Relaxed surfaces of Hf2Se3 (Fddd)

Miller indices refer to the conventional cell with roughly a = 10.6 Å, b = 7.5 Å, c = 22.6 Å. A slab's termination, or an adsorbate's site, needn't be the most stable one. Unless it was free, the lattice is the bulk crystal's, which may come from another functional.

A (100) slab (16 Hf and 24 Se atoms), relaxed in r2SCAN with the first 20 atoms held:
40
Lattice="7.5602 0 0 -3.7801 11.1855 0 0 0 23.1013" pbc="T T F"
Se 6.543 0.892 10.157
Hf 0.945 2.728 10.222
Hf 4.725 2.865 10.222
Se -0.873 4.701 10.157
Hf 4.725 6.46 10.222
Se -0.918 8.389 10.222
Se 2.808 8.389 10.222
Hf -2.835 10.318 10.222
Se 2.907 0.892 10.288
Se 2.763 4.701 10.288
Se 1.017 6.485 12.813
Se 0.873 10.293 12.813
Hf 6.615 0.867 12.879
Se 0.972 2.796 12.879
Se 4.698 2.796 12.879
Hf -0.945 4.725 12.879
Se 4.653 6.485 12.945
Hf -0.945 8.32 12.879
Hf 2.835 8.458 12.879
Se -2.763 10.293 12.945
Se 1.025 6.611 7.067
Se 0.865 10.167 7.067
Se 4.767 6.5 7.368
Se -2.877 10.278 7.368
Se 1.037 2.784 7.511
Se 4.633 2.809 7.511
Hf -0.987 8.394 7.736
Hf 2.877 8.384 7.736
Hf 2.844 0.838 7.767
Hf 2.826 4.755 7.767
Hf 0.954 6.431 15.335
Hf 0.936 10.348 15.335
Hf 0.904 2.801 15.366
Hf 4.767 2.791 15.366
Se -0.853 8.377 15.59
Se 2.743 8.401 15.59
Se 6.657 0.908 15.733
Se -0.987 4.685 15.733
Se 2.915 1.019 16.034
Se 2.755 4.574 16.034

A (013) slab (32 Hf and 48 Se atoms), relaxed in r2SCAN with the first 40 atoms held:
80
Lattice="10.6265 0 0 0 15.9285 0 0 0 23.1216" pbc="T T F"
Se 9.364 1.443 10.211
Hf 3.985 3.973 10.187
Se 6.707 4.042 10.155
Hf 1.328 6.625 10.185
Se 3.985 6.692 10.215
Se 6.576 9.408 10.211
Hf 1.328 11.937 10.187
Se 9.232 12.006 10.155
Hf 3.985 14.589 10.185
Se 1.328 14.657 10.215
Se 3.919 1.341 10.313
Hf 6.642 1.409 10.28
Se 1.263 3.939 10.256
Hf 6.642 6.722 10.282
Se 9.298 6.654 10.252
Se 1.394 9.305 10.313
Hf 9.298 9.374 10.28
Se 4.051 11.904 10.256
Se 6.642 14.619 10.252
Hf 9.298 14.686 10.282
Hf 9.298 1.282 12.842
Se 1.394 1.351 12.809
Hf 6.642 3.934 12.839
Hf 6.642 9.246 12.842
Se 3.919 9.315 12.809
Hf 9.298 11.898 12.839
Se 6.576 1.248 12.91
Hf 1.328 4.03 12.937
Se 3.985 3.963 12.907
Se 9.298 4.001 12.869
Se 1.263 6.716 12.866
Hf 3.985 6.682 12.934
Se 9.364 9.212 12.91
Se 1.328 11.927 12.907
Hf 3.985 11.995 12.937
Se 6.642 11.965 12.869
Hf 1.328 14.647 12.934
Se 4.051 14.681 12.866
Se 6.707 6.614 12.967
Se 9.232 14.578 12.967
Se 9.362 4.064 7.031
Se 6.578 12.029 7.031
Se 1.257 1.477 7.169
Se 4.056 9.442 7.169
Se 1.496 6.645 7.342
Se 3.818 14.61 7.342
Se 6.561 1.389 7.437
Se 9.379 9.353 7.437
Se 3.931 3.901 7.485
Se 6.763 6.763 7.471
Se 1.382 11.865 7.485
Se 9.177 14.727 7.471
Hf 9.233 1.385 7.744
Hf 6.706 9.349 7.744
Hf 3.916 1.254 7.795
Hf 1.275 4.082 7.769
Hf 9.449 6.673 7.752
Hf 1.398 9.219 7.795
Hf 4.038 12.047 7.769
Hf 6.491 14.637 7.752
Hf 1.398 1.437 15.326
Hf 3.916 9.401 15.326
Hf 6.706 1.306 15.378
Hf 9.449 3.982 15.37
Hf 1.275 6.573 15.353
Hf 9.233 9.27 15.378
Hf 6.491 11.947 15.37
Hf 4.038 14.537 15.353
Se 3.931 6.755 15.636
Se 1.382 14.719 15.636
Se 9.379 1.302 15.685
Se 6.763 3.893 15.651
Se 6.561 9.267 15.685
Se 9.177 11.857 15.651
Se 1.496 4.01 15.78
Se 3.818 11.974 15.78
Se 4.056 1.214 15.953
Se 1.257 9.178 15.953
Se 9.362 6.591 16.09
Se 6.578 14.555 16.09

A (001) slab (8 Hf and 12 Se atoms), relaxed in r2SCAN with the first 6 atoms held:
20
Lattice="6.5207 0 0 -2.138 6.1603 0 0 0 24.4509" pbc="T T F"
Se 0.549 3.177 11.333
Se 2.764 6.063 11.333
Hf 2.726 1.54 11.358
Hf -0.534 1.54 13.093
Se 3.81 3.177 13.118
Se -0.496 6.063 13.118
Se 4.761 0.108 7.469
Se 0.691 2.972 7.469
Hf 2.726 1.54 8.168
Hf 1.657 4.62 9.387
Hf -0.534 1.54 9.489
Se 3.967 3.269 9.564
Se -0.654 5.972 9.564
Se 0.707 3.269 14.887
Se 2.607 5.972 14.887
Hf 2.726 1.54 14.962
Hf -1.603 4.62 15.064
Hf -0.534 1.54 16.283
Se 1.5 0.108 16.982
Se 3.951 2.972 16.982

A (111) slab (16 Hf and 24 Se atoms), relaxed in r2SCAN with the first 16 atoms held:
40
Lattice="6.5207 0 0 -2.1914 11.6018 0 0 0 27.3917" pbc="T T F"
Hf 1.63 2.63 11.45
Se 0.55 8.491 11.49
Hf 4.891 4.556 11.981
Se 3.783 10.307 12.068
Se 2.714 0.426 12.541
Hf 4.891 8.022 12.935
Se 6.002 2.281 12.974
Se 2.631 4.129 13.439
Se -0.439 5.838 13.953
Se 2.71 7.685 14.417
Hf 3.822 1.944 14.456
Se -0.523 9.541 14.851
Se 2.738 11.261 15.324
Hf 3.822 5.41 15.411
Se 1.641 1.475 15.902
Hf 0.561 7.336 15.941
Se -0.841 5.59 7.437
Se -1.636 9.208 8.512
Se 1.627 11.031 8.92
Hf -0.513 3.664 9.035
Se 0.574 1.319 9.284
Hf -0.779 6.966 9.631
Se 3.704 3.12 9.912
Hf 2.824 9.035 10.113
Hf -0.553 10.799 10.474
Se 0.736 5.071 10.738
Hf 4.902 0.926 10.901
Se 3.57 6.651 10.979
Se 5.142 3.316 16.413
Hf 3.81 9.041 16.491
Se 1.455 4.896 16.654
Hf 0.553 10.769 16.918
Hf 5.888 0.932 17.279
Se 5.008 6.847 17.48
Hf 2.97 3.001 17.761
Se 1.617 8.648 18.107
Hf 2.704 6.302 18.357
Se -1.627 10.537 18.472
Se 3.827 0.759 18.88
Se 3.033 4.376 19.955
